Relaxed surfaces of TlCTb3 (Pm-3m)

Miller indices refer to the conventional cell with roughly a = 4.9 Å. A slab's termination, or an adsorbate's site, needn't be the most stable one. Unless it was free, the lattice is the bulk crystal's, which may come from another functional.

A (100) slab (2 C, 6 Tb and 2 Tl atoms), relaxed in RPBE with the first 5 atoms held:
10
Lattice="4.9989 0 0 0 4.9989 0 0 0 22.8783" pbc="T T F"
Tb 2.499 2.499 6.585
Tl 0 0 6.8
Tb 2.499 0 8.939
Tb 0 2.499 8.939
C 2.499 2.499 8.939
Tl 0 0 11.507
Tb 2.499 2.499 11.486
C 2.499 2.499 13.855
Tb 2.499 0 13.988
Tb 0 2.499 13.988

A (100) slab (2 C, 6 Tb and 2 Tl atoms), relaxed in RPBE with the first 5 atoms held:
10
Lattice="4.9989 0 0 0 4.9989 0 0 0 22.8783" pbc="T T F"
Tb 2.499 0 6.428
Tb 0 2.499 6.428
C 2.499 2.499 6.564
Tl 0 0 8.939
Tb 2.499 2.499 8.939
Tb 2.499 0 11.457
Tb 0 2.499 11.457
C 2.499 2.499 11.55
Tl 0 0 13.612
Tb 2.499 2.499 13.852

A (100) slab with H added as an adsorbate (2 C, 1 H, 6 Tb and 2 Tl atoms), relaxed in RPBE with the first 5 atoms held:
11
Lattice="4.9989 0 0 0 4.9989 0 0 0 22.8783" pbc="T T F"
Tb 2.499 2.499 6.585
Tl 0 0 6.8
Tb 2.499 0 8.939
Tb 0 2.499 8.939
C 2.499 2.499 8.939
Tl 0 0 11.441
Tb 2.499 2.499 11.484
C 2.499 2.5 13.896
Tb 2.499 0 13.959
Tb 0 2.5 13.959
H 0 0 14.676

A (100) slab with H added as an adsorbate (2 C, 1 H, 6 Tb and 2 Tl atoms), relaxed in RPBE with the first 5 atoms held:
11
Lattice="4.9989 0 0 0 4.9989 0 0 0 22.8783" pbc="T T F"
Tb 2.499 2.499 6.585
Tl 0 0 6.8
Tb 2.499 0 8.939
Tb 0 2.499 8.939
C 2.499 2.499 8.939
Tb 2.497 2.498 11.439
Tl 4.998 0.002 11.516
C 2.496 2.502 13.846
Tb 4.997 2.495 13.945
Tb 2.494 4.997 13.945
H 2.5 2.529 14.994

A (100) slab with N added as an adsorbate (2 C, 1 N, 6 Tb and 2 Tl atoms), relaxed in RPBE with the first 5 atoms held:
11
Lattice="4.9989 0 0 0 4.9989 0 0 0 22.8783" pbc="T T F"
Tb 2.499 2.499 6.585
Tl 0 0 6.8
Tb 2.499 0 8.939
Tb 0 2.499 8.939
C 2.499 2.499 8.939
Tl 0 0 11.422
Tb 2.499 2.499 11.5
C 2.499 2.499 13.801
Tb 2.499 0 14.102
Tb 0 2.499 14.102
N 0 0 14.3
